Relaxed crystal structures

EuHgPb (P63mc), relaxed in r2SCAN:
{"group": "P6_3mc", "cell": {"a": 5.02, "c": 8.021}, "sites": [["Eu", "2a", 0, 0, 0], ["Hg", "2b", "1/3", "2/3", 0.1888], ["Pb", "2b", "1/3", "2/3", 0.7848]]}

YbMgPb (Pnma), relaxed in r2SCAN:
{"group": "Pnma", "cell": {"a": 7.746, "b": 4.683, "c": 8.926}, "sites": [["Yb", "4c", 0.0243, 0.25, 0.6854], ["Mg", "4c", 0.1433, 0.25, 0.0616], ["Pb", "4c", 0.2573, 0.25, 0.383]]}

LiLuPb (P63mc), relaxed in r2SCAN:
{"group": "P6_3mc", "cell": {"a": 4.68, "c": 7.121}, "sites": [["Lu", "2a", 0, 0, 0], ["Li", "2b", "1/3", "2/3", 0.2273], ["Pb", "2b", "1/3", "2/3", 0.7621]]}

LiLuPb (P-62m), relaxed in r2SCAN:
{"group": "P-62m", "cell": {"a": 7.254, "c": 4.54}, "sites": [["Lu", "3g", 0.5606, 0, 0.5], ["Li", "3f", 0.2312, 0, 0], ["Pb", "2c", "1/3", "2/3", 0], ["Pb", "1b", 0, 0, 0.5]]}

LiLuPb (F-43m), relaxed in r2SCAN:
{"group": "F-43m", "cell": {"a": 6.524}, "sites": [["Lu", "4b", 0.5, 0.5, 0.5], ["Li", "4c", 0.25, 0.25, 0.25], ["Pb", "4a", 0, 0, 0]]}

LiLuPb (P63/mmc), relaxed in r2SCAN:
{"group": "P6_3/mmc", "cell": {"a": 4.685, "c": 7.099}, "sites": [["Lu", "2a", 0, 0, 0], ["Li", "2c", "1/3", "2/3", 0.25], ["Pb", "2d", "1/3", "2/3", 0.75]]}

LiGdPb (P63mc), relaxed in r2SCAN:
{"group": "P6_3mc", "cell": {"a": 4.769, "c": 7.46}, "sites": [["Gd", "2a", 0, 0, 0], ["Li", "2b", "1/3", "2/3", 0.2299], ["Pb", "2b", "1/3", "2/3", 0.7616]]}

NaLuPb (P63/mmc), relaxed in r2SCAN:
{"group": "P6_3/mmc", "cell": {"a": 5.045, "c": 7.036}, "sites": [["Lu", "2a", 0, 0, 0], ["Na", "2c", "1/3", "2/3", 0.25], ["Pb", "2d", "1/3", "2/3", 0.75]]}

LiZrPb (P63/mmc), relaxed in r2SCAN:
{"group": "P6_3/mmc", "cell": {"a": 4.659, "c": 6.47}, "sites": [["Zr", "2a", 0, 0, 0], ["Li", "2c", "1/3", "2/3", 0.25], ["Pb", "2d", "1/3", "2/3", 0.75]]}

LiScPb (P63/mmc), relaxed in r2SCAN:
{"group": "P6_3/mmc", "cell": {"a": 4.627, "c": 6.746}, "sites": [["Sc", "2a", 0, 0, 0], ["Li", "2c", "1/3", "2/3", 0.25], ["Pb", "2d", "1/3", "2/3", 0.75]]}

LiLuPb (Pnma), relaxed in r2SCAN:
{"group": "Pnma", "cell": {"a": 7.212, "b": 4.624, "c": 8.117}, "sites": [["Lu", "4c", 0.0055, 0.25, 0.7204], ["Li", "4c", 0.1805, 0.25, 0.0782], ["Pb", "4c", 0.2627, 0.25, 0.41]]}
